Relaxed structures from a DFT study of a vacancy of O at the 180° domain wall on (100) in tetragonal PbTiO3

They can include metastable forms and reference structures, such as a clean host or a free molecule. Learned potentials proposed many of the starting structures, and made any amorphous part.

The defect with the wall at one place (O107Pb36Ti36, charge +2), relaxed in r2SCAN+rVV10:
179
Lattice="8.2658 0 0 0 7.8106 0 0.0004 0.0001 35.1343" pbc="T T T"
Pb 4.107 0.191 0.014
Pb 8.239 0.19 0.017
O 6.191 1.874 -0.003
Pb 4.106 4.096 0.015
Pb 8.238 4.096 0.019
O 6.191 5.781 -0.003
O 0.092 1.928 1.92
O 4.224 1.928 1.921
Ti 1.903 2.013 1.945
Ti 6.035 2.012 1.946
O 0.092 5.832 1.919
O 4.224 5.833 1.919
Ti 1.903 5.918 1.946
Ti 6.035 5.918 1.946
O 2.165 3.887 1.968
O 6.299 3.887 1.96
O 2.165 7.792 1.954
O 6.298 7.792 1.963
Pb 3.785 0.04 3.901
Pb 7.918 0.04 3.901
O 2.196 1.927 3.909
O 6.331 1.934 3.909
Pb 3.785 3.946 3.9
Pb 7.919 3.945 3.9
O 2.198 5.845 3.909
O 6.33 5.837 3.909
O 0.109 1.943 5.866
O 4.241 1.942 5.864
Ti 1.881 1.966 5.852
Ti 6.013 1.965 5.853
O 2.206 3.899 5.861
O 6.338 3.899 5.869
O 0.109 5.846 5.865
O 4.242 5.847 5.866
Ti 1.881 5.87 5.853
Ti 6.014 5.871 5.852
O 2.204 7.804 5.876
O 6.338 7.804 5.867
Pb 3.788 0.036 7.787
Pb 7.923 0.037 7.785
O 2.204 1.946 7.822
O 6.335 1.934 7.82
Pb 3.789 3.943 7.785
Pb 7.922 3.942 7.784
O 2.203 5.829 7.821
O 6.337 5.841 7.819
O 0.105 1.93 9.813
O 4.235 1.932 9.816
Ti 1.912 2.008 9.763
Ti 6.042 2.008 9.761
O 2.183 3.889 9.799
O 6.318 3.889 9.776
O 0.105 5.839 9.813
O 4.237 5.837 9.812
Ti 1.911 5.914 9.764
Ti 6.044 5.913 9.76
O 2.188 7.795 9.759
O 6.319 7.795 9.777
Pb 4.053 0.166 11.661
Pb 8.185 0.17 11.656
O 2.087 1.848 11.733
O 6.23 1.882 11.725
Pb 4.067 4.077 11.67
Pb 8.187 4.072 11.661
O 2.095 5.822 11.733
O 6.227 5.786 11.726
Ti 2.201 1.999 13.65
Ti 6.337 1.999 13.646
Ti 6.338 5.904 13.648
O 4.014 1.922 13.674
O 8.152 1.917 13.681
O 1.948 3.879 13.678
O 6.086 3.878 13.704
O 4.016 5.818 13.677
O 8.153 5.825 13.682
Ti 2.203 5.895 13.652
O 6.082 7.783 13.711
O 1.965 7.784 13.77
Pb 0.307 0.032 15.554
Pb 4.413 0.03 15.553
O 6.019 1.932 15.641
Pb 0.297 3.932 15.554
Pb 4.41 3.934 15.557
O 6.019 5.819 15.642
O 1.901 1.983 15.668
O 1.91 5.769 15.667
Ti 6.287 1.946 17.544
Ti 6.285 5.865 17.543
O 1.839 7.793 17.529
Ti 2.206 1.936 17.581
O 3.976 1.918 17.606
O 8.085 1.985 17.628
O 5.999 3.888 17.628
O 8.084 5.787 17.625
Ti 2.207 5.867 17.579
O 3.978 5.855 17.608
O 6.053 7.794 17.599
O 1.895 3.887 17.749
Pb 0.118 3.912 19.32
Pb 0.126 7.808 19.336
O 6.015 1.943 19.55
Pb 4.462 3.9 19.519
O 6.019 5.829 19.549
O 1.862 1.725 19.604
O 1.855 6.041 19.601
Pb 4.385 7.808 19.557
O 3.866 1.798 21.478
O 8.17 1.82 21.476
Ti 6.388 1.919 21.471
Ti 2.108 2.082 21.472
O 1.948 3.891 21.476
O 6.046 3.889 21.478
Ti 2.107 5.7 21.472
Ti 6.387 5.873 21.471
O 3.866 5.981 21.477
O 8.169 5.961 21.477
O 6.025 7.795 21.479
O 1.853 1.732 23.349
O 6.012 1.946 23.403
Pb 4.458 3.896 23.418
O 6.012 5.831 23.403
O 1.851 6.045 23.35
Pb 4.379 7.803 23.382
Pb 0.114 3.901 23.618
Pb 0.117 7.803 23.603
O 1.88 3.891 25.21
O 3.963 1.923 25.34
O 8.073 1.987 25.319
O 5.987 3.891 25.327
O 8.073 5.794 25.32
O 3.964 5.859 25.34
Ti 2.195 1.928 25.36
Ti 6.277 1.938 25.396
Ti 2.196 5.862 25.361
Ti 6.276 5.856 25.397
O 1.827 7.797 25.421
O 6.041 7.796 25.356
O 5.999 1.946 27.31
O 1.883 1.988 27.285
O 1.884 5.792 27.285
O 5.998 5.834 27.31
Pb 0.288 3.901 27.377
Pb 4.401 3.901 27.374
Pb 0.292 7.807 27.378
Pb 4.405 7.807 27.377
O 1.888 7.797 29.209
O 6.014 7.797 29.25
O 3.975 1.939 29.258
O 8.112 1.939 29.254
Ti 2.203 1.954 29.288
Ti 6.337 1.952 29.294
O 1.881 3.892 29.271
O 6.013 3.892 29.256
O 3.975 5.84 29.259
O 8.111 5.841 29.253
Ti 2.203 5.852 29.287
Ti 6.337 5.855 29.294
O 1.899 1.909 31.21
O 6.031 1.926 31.216
O 6.031 5.834 31.216
O 1.896 5.852 31.21
Pb 0.305 0.03 31.264
Pb 4.44 0.03 31.26
Pb 0.306 3.937 31.261
Pb 4.44 3.935 31.26
O 1.943 3.882 33.138
O 4.01 1.92 33.199
O 8.145 1.921 33.197
Ti 2.2 2.005 33.197
Ti 6.333 2.006 33.198
O 6.073 3.882 33.156
O 4.01 5.829 33.2
O 8.144 5.828 33.198
Ti 2.199 5.911 33.197
Ti 6.333 5.911 33.198
O 1.937 7.787 33.166
O 6.074 7.787 33.156
O 2.058 1.886 35.129
O 2.057 5.77 35.129

The defect with the wall at one place (O107Pb36Ti36, charge +2), relaxed in r2SCAN+rVV10:
179
Lattice="8.2658 0 0 0 7.8106 0 0.0004 0.0001 35.1343" pbc="T T T"
O 1.985 1.849 0.022
O 6.109 1.883 0.015
O 1.978 5.824 0.022
O 6.112 5.788 0.016
Ti 1.873 1.998 1.94
Ti 6.003 1.998 1.936
Ti 1.871 5.895 1.942
Ti 6.002 5.903 1.937
O 0.059 1.923 1.964
O 4.187 1.919 1.97
O 2.124 3.88 1.967
O 6.254 3.878 1.993
O 0.057 5.819 1.967
O 4.187 5.825 1.972
O 6.255 7.784 2.002
O 2.108 7.784 2.059
Pb 3.767 0.03 3.843
Pb 7.927 0.029 3.842
Pb 3.776 3.931 3.845
Pb 7.928 3.933 3.848
O 6.32 1.933 3.932
O 6.32 5.82 3.932
O 2.173 1.984 3.957
O 2.164 5.77 3.957
Ti 6.052 1.944 5.833
Ti 6.055 5.864 5.832
O 2.235 7.794 5.818
O 0.098 1.919 5.895
Ti 1.868 1.935 5.871
O 4.254 1.986 5.917
O 6.341 3.888 5.918
O 4.255 5.787 5.913
O 0.095 5.856 5.897
Ti 1.866 5.866 5.869
O 6.285 7.794 5.89
O 2.179 3.888 6.038
Pb 3.955 3.909 7.61
Pb 3.949 7.806 7.625
O 6.324 1.944 7.84
Pb 7.877 3.899 7.809
O 6.32 5.83 7.839
Pb 7.955 7.806 7.846
O 2.212 1.726 7.893
O 2.219 6.042 7.891
O 0.208 1.8 9.768
O 4.169 1.82 9.765
Ti 5.951 1.917 9.76
Ti 1.966 2.082 9.761
O 2.126 3.891 9.765
O 6.293 3.89 9.768
Ti 1.965 5.701 9.761
Ti 5.952 5.871 9.761
O 0.208 5.981 9.766
O 4.17 5.961 9.767
O 6.315 7.796 9.768
O 2.221 1.735 11.64
O 2.222 6.047 11.64
O 6.327 1.949 11.693
Pb 7.882 3.892 11.707
O 6.328 5.833 11.693
Pb 7.96 7.799 11.672
Pb 3.96 3.894 11.907
Pb 3.958 7.798 11.893
O 2.194 3.892 13.5
O 0.111 1.924 13.63
Ti 1.879 1.926 13.65
O 4.266 1.989 13.61
O 6.353 3.892 13.617
O 4.267 5.795 13.61
O 0.11 5.86 13.63
Ti 1.878 5.86 13.65
O 6.298 7.797 13.645
Ti 6.063 1.935 13.686
Ti 6.064 5.852 13.687
O 2.247 7.797 13.711
O 6.341 1.946 15.599
O 2.192 1.989 15.575
O 2.191 5.793 15.575
O 6.342 5.835 15.599
Pb 3.786 3.898 15.667
Pb 7.939 3.898 15.664
Pb 3.782 7.804 15.668
Pb 7.935 7.804 15.667
O 0.099 1.939 17.548
O 4.229 1.94 17.544
O 6.327 3.892 17.546
O 0.1 5.841 17.549
O 4.229 5.84 17.543
O 2.186 7.797 17.499
O 6.327 7.797 17.539
Ti 1.871 1.953 17.577
Ti 6.003 1.951 17.584
O 2.194 3.892 17.562
Ti 1.872 5.851 17.577
Ti 6.004 5.854 17.584
Pb 7.901 0.029 19.55
O 2.176 1.908 19.499
O 6.31 1.926 19.506
Pb 7.902 3.934 19.55
O 6.31 5.834 19.506
O 2.179 5.852 19.499
Pb 3.769 0.029 19.553
Pb 3.769 3.936 19.55
O 2.13 3.881 21.427
O 6.266 3.881 21.446
O 6.266 7.787 21.446
O 0.064 1.919 21.488
O 4.196 1.921 21.486
Ti 1.876 2.004 21.486
Ti 6.008 2.005 21.487
O 0.065 5.829 21.489
O 4.196 5.827 21.488
Ti 1.876 5.911 21.487
Ti 6.008 5.91 21.488
O 2.137 7.787 21.456
Pb 4.109 0.189 23.44
Pb 8.24 0.189 23.437
O 2.014 1.887 23.419
O 6.147 1.874 23.421
Pb 4.113 4.094 23.444
Pb 8.245 4.094 23.441
O 2.015 5.769 23.42
O 6.146 5.781 23.421
O 3.982 1.927 25.343
O 8.116 1.928 25.344
O 3.982 5.832 25.343
O 8.116 5.832 25.343
Ti 2.172 2.011 25.369
Ti 6.306 2.01 25.37
O 1.908 3.886 25.393
O 6.04 3.886 25.384
Ti 2.172 5.916 25.369
Ti 6.306 5.916 25.37
O 1.908 7.791 25.377
O 6.041 7.791 25.387
Pb 0.29 0.038 27.324
Pb 4.423 0.038 27.324
O 1.878 1.925 27.333
O 6.01 1.933 27.333
Pb 0.29 3.943 27.324
Pb 4.423 3.943 27.325
O 1.877 5.844 27.333
O 6.01 5.837 27.333
O 3.965 1.942 29.289
O 8.099 1.942 29.288
Ti 2.193 1.964 29.276
Ti 6.327 1.964 29.276
O 1.869 3.898 29.284
O 6.003 3.898 29.292
O 3.965 5.846 29.289
O 8.099 5.846 29.289
Ti 2.193 5.869 29.277
Ti 6.327 5.869 29.276
O 1.87 7.803 29.3
O 6.002 7.803 29.29
Pb 0.288 0.033 31.211
Pb 4.418 0.033 31.209
O 1.871 1.947 31.246
O 6.005 1.934 31.244
Pb 0.286 3.939 31.21
Pb 4.419 3.938 31.209
O 1.872 5.828 31.245
O 6.003 5.84 31.243
O 3.97 1.93 33.237
O 8.105 1.931 33.239
Ti 2.163 2.005 33.187
Ti 6.299 2.005 33.185
O 1.891 3.889 33.224
O 6.022 3.889 33.2
O 3.97 5.839 33.237
O 8.103 5.838 33.236
Ti 2.164 5.911 33.188
Ti 6.297 5.91 33.184
O 1.886 7.794 33.183
O 6.019 7.794 33.2
Pb 0.029 0.16 35.083
Pb 4.161 0.164 35.08
Pb 0.012 4.071 35.094
Pb 4.157 4.067 35.086

The defect with the wall at one place (O107Pb36Ti36, charge +2), relaxed in r2SCAN+rVV10:
179
Lattice="8.2658 0 0 0 7.8106 0 0.0004 0.0001 35.1343" pbc="T T T"
O 1.999 1.873 0.005
O 6.131 1.881 0.004
O 1.998 5.795 0.005
O 6.131 5.786 0.004
O 0.055 1.926 1.942
O 4.188 1.925 1.941
Ti 1.867 2.005 1.931
Ti 6 2.005 1.931
O 0.055 5.829 1.942
O 4.187 5.829 1.942
Ti 1.867 5.91 1.931
Ti 6 5.91 1.931
O 2.124 3.885 1.977
O 6.254 3.885 1.984
O 2.12 7.79 1.996
O 6.255 7.79 1.984
Pb 3.762 0.035 3.859
Pb 7.896 0.034 3.859
O 2.169 1.944 3.926
O 6.3 1.933 3.923
Pb 3.762 3.939 3.858
Pb 7.896 3.94 3.859
O 2.167 5.826 3.926
O 6.3 5.836 3.924
Ti 1.862 1.957 5.839
Ti 5.997 1.959 5.836
Ti 1.863 5.866 5.838
Ti 5.996 5.864 5.836
O 0.089 1.939 5.88
O 4.222 1.941 5.888
O 2.18 3.898 5.915
O 6.317 3.898 5.894
O 4.221 5.849 5.885
O 0.09 5.851 5.882
O 2.189 7.803 5.877
O 6.316 7.803 5.891
Pb 3.788 0.017 7.74
Pb 7.915 0.015 7.747
Pb 3.781 3.922 7.75
O 2.188 1.908 7.845
O 6.33 1.937 7.835
Pb 7.912 3.922 7.752
O 2.19 5.88 7.846
O 6.327 5.851 7.835
Ti 6.032 1.978 9.747
Ti 6.025 5.882 9.747
O 0.114 1.945 9.843
O 4.236 1.933 9.82
Ti 1.914 1.982 9.758
O 2.204 3.896 9.761
O 6.33 3.898 9.79
O 0.115 5.844 9.842
Ti 1.917 5.88 9.759
O 4.231 5.856 9.826
O 6.335 7.802 9.809
O 2.179 7.802 9.887
Pb 3.966 0.086 11.643
Pb 8.132 0.077 11.592
Pb 3.95 3.969 11.632
Pb 8.128 3.997 11.603
O 6.256 1.931 11.736
O 6.261 5.811 11.734
O 2.157 2.016 11.764
O 2.135 5.72 11.763
Ti 6.308 1.973 13.625
Ti 6.292 5.897 13.623
O 1.947 7.788 13.597
O 4.045 1.92 13.722
Ti 2.233 1.967 13.686
O 8.152 1.982 13.732
O 8.145 5.779 13.725
Ti 2.235 5.899 13.678
O 4.049 5.851 13.71
O 6.158 7.793 13.706
O 6.106 3.886 13.76
O 2.003 3.881 13.895
Pb 0.146 0.02 15.409
Pb 0.122 3.947 15.369
Pb 4.497 3.92 15.596
Pb 4.409 0.027 15.653
O 1.925 1.686 15.712
O 6.067 1.93 15.665
O 6.072 5.835 15.663
O 1.905 6.058 15.704
O 3.9 1.792 17.588
O 8.215 1.813 17.578
Ti 6.432 1.926 17.559
Ti 2.138 2.083 17.561
O 1.992 3.893 17.566
O 6.089 3.891 17.592
Ti 2.139 5.704 17.559
Ti 6.426 5.881 17.559
O 3.898 5.99 17.584
O 8.211 5.969 17.582
O 6.064 7.799 17.604
O 1.882 1.739 19.454
O 6.044 1.953 19.513
Pb 4.491 3.897 19.496
O 6.041 5.83 19.513
O 1.879 6.043 19.456
Pb 4.409 7.806 19.463
Pb 0.149 3.908 19.698
Pb 0.142 7.805 19.687
O 1.899 3.895 21.32
Ti 2.216 1.929 21.447
O 3.982 1.927 21.446
O 8.098 1.992 21.424
O 6.005 3.894 21.441
O 8.096 5.796 21.423
Ti 2.217 5.865 21.447
O 3.983 5.862 21.447
Ti 6.302 1.94 21.482
Ti 6.299 5.856 21.482
O 1.849 7.8 21.527
O 6.066 7.8 21.466
O 1.894 1.992 23.389
O 6.01 1.951 23.413
Pb 4.416 3.897 23.447
O 1.894 5.799 23.39
O 6.01 5.839 23.413
Pb 0.301 3.898 23.454
Pb 0.304 7.803 23.46
Pb 4.421 7.804 23.451
O 1.889 7.802 25.32
O 3.977 1.944 25.358
Ti 6.34 1.947 25.378
O 8.113 1.947 25.352
Ti 2.207 1.95 25.37
O 1.884 3.897 25.378
O 6.015 3.897 25.364
Ti 2.208 5.847 25.37
O 3.977 5.849 25.358
Ti 6.34 5.85 25.378
O 8.113 5.846 25.352
O 6.017 7.802 25.358
O 1.889 1.928 27.313
O 6.021 1.942 27.319
Pb 0.301 3.904 27.333
Pb 4.435 3.903 27.333
O 1.888 5.865 27.313
O 6.021 5.85 27.319
Pb 0.302 7.808 27.334
Pb 4.435 7.808 27.333
O 3.976 1.943 29.277
O 8.11 1.942 29.276
Ti 2.205 1.954 29.276
Ti 6.339 1.955 29.278
O 1.882 3.898 29.261
O 6.015 3.898 29.274
O 3.976 5.85 29.277
Ti 2.205 5.861 29.276
Ti 6.339 5.86 29.278
O 8.11 5.85 29.276
O 1.88 7.803 29.28
O 6.015 7.803 29.274
Pb 0.296 0.032 31.218
Pb 4.429 0.031 31.218
O 1.881 1.942 31.228
O 6.015 1.935 31.229
Pb 0.296 3.936 31.218
Pb 4.428 3.937 31.218
O 1.882 5.834 31.228
O 6.014 5.84 31.229
O 3.98 1.931 33.221
O 8.114 1.931 33.22
Ti 2.172 2.009 33.183
Ti 6.305 2.01 33.183
O 1.902 3.889 33.187
O 6.036 3.889 33.18
O 3.98 5.836 33.22
O 8.113 5.837 33.22
Ti 2.172 5.915 33.183
Ti 6.305 5.915 33.184
O 1.904 7.794 33.173
O 6.035 7.794 33.181
Pb 4.127 0.181 35.098
Pb 8.259 0.181 35.1
Pb 4.125 4.086 35.1
Pb 8.258 4.086 35.101

The defect with the wall at one place (O107Pb36Ti36, charge +2), relaxed in r2SCAN+rVV10:
179
Lattice="8.2658 0 0 0 7.8106 0 0.0004 0.0001 35.1343" pbc="T T T"
Pb 4.109 0.19 -0.002
Pb 8.24 0.19 0.001
O 2.031 1.87 0.004
O 6.164 1.879 0.003
Pb 4.108 4.095 -0.001
Pb 8.237 4.096 0.002
O 2.031 5.79 0.004
O 6.164 5.782 0.004
O 0.068 1.927 1.931
O 4.2 1.927 1.931
Ti 1.879 2.01 1.943
Ti 6.011 2.01 1.944
O 0.068 5.831 1.931
O 4.2 5.832 1.932
Ti 1.879 5.915 1.943
Ti 6.011 5.916 1.944
O 2.139 3.886 1.969
O 6.271 3.886 1.976
O 2.136 7.791 1.984
O 6.271 7.791 1.974
Pb 3.76 0.035 3.892
Pb 7.893 0.034 3.891
O 2.171 1.943 3.921
O 6.301 1.932 3.92
Pb 3.76 3.939 3.89
Pb 7.892 3.94 3.892
O 2.169 5.829 3.922
O 6.302 5.84 3.92
Ti 1.852 1.956 5.85
Ti 5.984 1.956 5.849
Ti 1.852 5.863 5.85
Ti 5.984 5.862 5.849
O 0.08 1.942 5.873
O 4.212 1.941 5.878
O 2.172 3.898 5.901
O 6.307 3.898 5.881
O 0.08 5.851 5.873
O 4.212 5.852 5.878
O 2.177 7.804 5.872
O 6.307 7.804 5.884
Pb 3.76 0.001 7.779
Pb 7.895 0.002 7.78
O 2.167 1.919 7.841
O 6.307 1.946 7.832
Pb 3.762 3.908 7.784
Pb 7.891 3.907 7.783
O 6.306 5.85 7.832
O 2.168 5.876 7.841
O 4.211 1.947 9.797
Ti 5.984 1.948 9.751
O 0.091 1.954 9.811
Ti 1.866 1.958 9.76
O 2.189 3.899 9.765
O 6.308 3.9 9.796
O 0.09 5.845 9.81
Ti 1.865 5.85 9.761
O 4.212 5.851 9.797
Ti 5.984 5.859 9.751
O 6.319 7.805 9.792
O 2.159 7.805 9.865
Pb 7.936 0.006 11.649
Pb 3.751 0.006 11.699
O 6.308 1.945 11.738
Pb 3.783 3.909 11.676
Pb 7.92 3.909 11.65
O 6.308 5.851 11.738
O 2.179 2.031 11.773
O 2.177 5.76 11.77
Ti 6.001 1.929 13.64
Ti 6.002 5.888 13.637
O 2.143 7.798 13.569
O 0.096 1.958 13.735
Ti 1.918 1.972 13.697
O 4.2 1.952 13.733
O 6.29 3.898 13.706
O 0.095 5.838 13.733
O 4.201 5.84 13.733
Ti 1.918 5.872 13.694
O 6.279 7.805 13.698
O 2.129 3.893 13.91
Pb 8.081 3.922 15.403
Pb 8.202 0.014 15.477
Pb 4.066 0.016 15.626
O 6.196 2.003 15.63
Pb 4.367 3.924 15.627
O 6.197 5.779 15.629
O 1.989 1.591 15.728
O 1.988 6.195 15.729
O 3.923 1.815 17.543
O 2.018 3.899 17.495
O 3.929 5.97 17.542
O 8.209 1.844 17.573
Ti 6.408 1.92 17.562
Ti 2.134 2.092 17.558
O 6.082 3.896 17.587
Ti 2.138 5.707 17.556
Ti 6.406 5.894 17.565
O 8.208 5.951 17.576
O 6.093 7.803 17.56
O 1.904 1.742 19.431
O 1.905 6.057 19.431
Pb 4.414 0 19.479
O 6.035 1.948 19.5
Pb 4.489 3.902 19.509
O 6.036 5.846 19.5
Pb 0.127 3.909 19.708
Pb 0.153 7.808 19.688
O 1.906 3.9 21.299
O 3.989 1.929 21.435
O 8.101 1.996 21.399
O 6.018 3.899 21.414
O 8.101 5.803 21.399
O 3.99 5.869 21.435
O 6.066 7.804 21.449
Ti 2.22 1.936 21.452
Ti 6.303 1.942 21.489
Ti 2.222 5.867 21.452
Ti 6.302 5.862 21.49
O 1.852 7.805 21.508
O 1.9 1.996 23.374
O 6.021 1.956 23.4
O 1.9 5.802 23.374
O 6.022 5.841 23.4
Pb 0.305 3.902 23.471
Pb 4.419 3.901 23.469
Pb 0.312 7.807 23.469
Pb 4.421 7.808 23.471
O 3.986 1.949 25.343
O 8.124 1.949 25.342
O 6.025 3.899 25.35
O 3.986 5.849 25.343
O 8.123 5.849 25.342
O 1.901 7.805 25.302
O 6.027 7.805 25.342
Ti 6.35 1.949 25.387
Ti 2.214 1.953 25.38
O 1.893 3.9 25.361
Ti 2.215 5.85 25.38
Ti 6.35 5.853 25.388
O 1.903 1.929 27.303
O 6.034 1.943 27.31
O 1.902 5.867 27.303
O 6.034 5.852 27.31
Pb 0.312 0 27.357
Pb 4.445 0 27.355
Pb 0.312 3.906 27.354
Pb 4.445 3.905 27.354
O 1.898 3.898 29.248
O 3.991 1.943 29.269
O 8.125 1.943 29.266
Ti 2.22 1.955 29.289
Ti 6.353 1.956 29.291
O 6.03 3.898 29.261
Ti 2.22 5.862 29.29
O 3.991 5.851 29.269
Ti 6.353 5.861 29.291
O 8.125 5.85 29.267
O 1.895 7.804 29.267
O 6.03 7.804 29.261
Pb 0.312 0.033 31.244
Pb 4.444 0.033 31.244
O 1.9 1.94 31.221
O 6.033 1.933 31.223
Pb 0.312 3.938 31.245
Pb 4.444 3.938 31.245
O 1.9 5.833 31.221
O 6.033 5.839 31.223
O 4 1.928 33.213
O 8.134 1.928 33.212
Ti 2.19 2.01 33.196
Ti 6.324 2.01 33.196
O 1.927 3.887 33.173
O 6.061 3.887 33.168
O 4 5.833 33.212
O 8.134 5.833 33.212
Ti 2.19 5.915 33.197
Ti 6.324 5.915 33.196
O 1.929 7.792 33.161
O 6.06 7.792 33.17

The defect with the wall at one place (O107Pb36Ti36, charge +2), relaxed in r2SCAN+rVV10:
179
Lattice="8.2658 0 0 0 7.8106 0 0.0004 0.0001 35.1343" pbc="T T T"
Pb 4.104 0.19 0.005
Pb 8.234 0.19 0.008
O 2.046 1.872 0.001
O 6.178 1.88 0.001
Pb 4.104 4.096 0.005
Pb 8.236 4.095 0.007
O 2.046 5.792 0.001
O 6.178 5.783 0.001
O 0.077 1.93 1.926
O 4.209 1.929 1.927
Ti 1.887 2.011 1.943
Ti 6.019 2.011 1.944
O 0.077 5.834 1.926
O 4.209 5.835 1.927
Ti 1.887 5.916 1.943
Ti 6.019 5.916 1.944
O 2.15 3.888 1.965
O 6.281 3.888 1.971
O 2.148 7.793 1.978
O 6.283 7.793 1.969
Pb 3.765 0.035 3.896
Pb 7.899 0.034 3.896
O 2.177 1.942 3.917
O 6.31 1.935 3.916
Pb 3.765 3.939 3.895
Pb 7.898 3.94 3.896
O 2.176 5.834 3.918
O 6.31 5.841 3.916
Ti 5.989 1.957 5.849
Ti 5.989 5.862 5.849
O 0.085 1.944 5.87
O 4.217 1.944 5.872
Ti 1.856 1.956 5.85
O 2.178 3.9 5.89
O 6.312 3.9 5.877
O 0.085 5.852 5.87
Ti 1.857 5.863 5.85
O 4.217 5.852 5.872
O 2.182 7.805 5.871
O 6.312 7.805 5.877
Pb 3.764 0.001 7.783
Pb 7.896 0.001 7.785
O 2.173 1.93 7.835
O 6.308 1.945 7.828
Pb 3.764 3.906 7.786
Pb 7.896 3.906 7.786
O 2.174 5.868 7.835
O 6.308 5.853 7.828
O 0.09 1.95 9.795
Ti 1.861 1.953 9.759
O 4.218 1.95 9.796
Ti 5.991 1.95 9.752
O 2.183 3.901 9.777
O 6.316 3.901 9.788
O 0.09 5.851 9.795
Ti 1.861 5.851 9.759
O 4.218 5.851 9.797
Ti 5.991 5.854 9.752
O 2.174 7.806 9.836
O 6.314 7.806 9.796
O 6.319 1.958 11.738
Pb 3.77 3.901 11.669
Pb 7.921 3.901 11.671
O 6.319 5.843 11.738
Pb 3.763 7.807 11.671
Pb 7.919 7.807 11.668
O 2.175 1.998 11.764
O 2.175 5.803 11.764
O 2.222 7.806 13.63
O 0.085 1.931 13.702
Ti 1.853 1.936 13.687
Ti 6.038 1.941 13.65
O 4.239 1.998 13.739
O 6.322 3.901 13.724
O 4.239 5.804 13.739
O 0.085 5.872 13.702
Ti 1.853 5.867 13.687
Ti 6.038 5.861 13.65
O 6.275 7.806 13.689
O 2.169 3.901 13.839
Pb 3.948 3.902 15.431
Pb 3.921 7.806 15.452
O 6.306 1.951 15.638
Pb 7.851 3.901 15.631
O 6.306 5.85 15.637
O 2.17 1.743 15.708
O 2.169 6.059 15.708
Pb 7.926 7.806 15.661
O 6.259 3.901 17.549
O 0.147 1.822 17.595
O 4.131 1.849 17.564
Ti 5.933 1.913 17.576
Ti 1.938 2.093 17.581
O 2.055 3.901 17.644
Ti 1.936 5.708 17.581
Ti 5.934 5.887 17.576
O 0.146 5.978 17.595
O 4.132 5.953 17.563
O 6.245 7.806 17.578
O 2.086 1.599 19.41
O 2.086 6.204 19.409
O 6.142 2.014 19.509
Pb 7.974 3.9 19.515
O 6.142 5.787 19.509
Pb 0.012 7.806 19.515
Pb 4.258 3.9 19.735
Pb 4.136 7.804 19.66
O 1.946 3.901 21.228
Ti 2.157 1.95 21.444
O 3.978 1.959 21.405
O 8.138 1.958 21.404
O 6.049 3.9 21.433
Ti 2.156 5.849 21.444
O 3.978 5.841 21.404
O 8.139 5.843 21.404
O 6.061 7.805 21.439
Ti 6.338 1.921 21.5
Ti 6.338 5.88 21.5
O 1.929 7.807 21.569
O 6.033 1.946 23.401
O 1.896 2.036 23.367
O 1.897 5.765 23.366
O 6.033 5.854 23.4
Pb 0.324 7.806 23.441
Pb 0.292 3.9 23.464
Pb 4.421 3.901 23.49
Pb 4.405 7.806 23.492
O 8.13 1.948 25.342
O 3.985 1.955 25.328
O 6.033 3.9 25.342
O 3.985 5.845 25.329
O 8.13 5.852 25.342
O 1.916 7.805 25.274
O 6.022 7.805 25.347
Ti 6.357 1.946 25.388
Ti 2.21 1.956 25.379
O 1.887 3.9 25.373
Ti 2.21 5.848 25.38
Ti 6.357 5.857 25.388
O 1.909 1.919 27.299
O 6.035 1.947 27.307
O 6.036 5.85 27.307
O 1.908 5.877 27.298
Pb 0.315 0 27.361
Pb 4.447 0 27.36
Pb 0.313 3.906 27.356
Pb 4.45 3.906 27.358
O 1.905 3.899 29.237
O 3.996 1.943 29.266
O 8.13 1.942 29.261
Ti 2.225 1.955 29.29
Ti 6.358 1.956 29.291
O 6.035 3.899 29.258
Ti 2.224 5.862 29.29
O 3.996 5.851 29.266
Ti 6.358 5.862 29.291
O 8.13 5.852 29.261
O 1.899 7.804 29.267
O 6.035 7.804 29.254
Pb 0.317 0.035 31.249
Pb 4.45 0.034 31.249
O 1.906 1.944 31.218
O 6.041 1.933 31.219
Pb 4.45 3.939 31.249
O 1.907 5.83 31.218
O 6.04 5.841 31.219
Pb 0.317 3.939 31.25
O 4.009 1.929 33.208
O 8.143 1.928 33.208
Ti 2.198 2.01 33.197
Ti 6.332 2.01 33.197
O 1.937 3.887 33.17
O 6.072 3.887 33.162
O 4.009 5.832 33.207
O 8.143 5.833 33.207
Ti 2.199 5.915 33.197
Ti 6.332 5.915 33.197
O 1.941 7.792 33.154
O 6.071 7.792 33.166
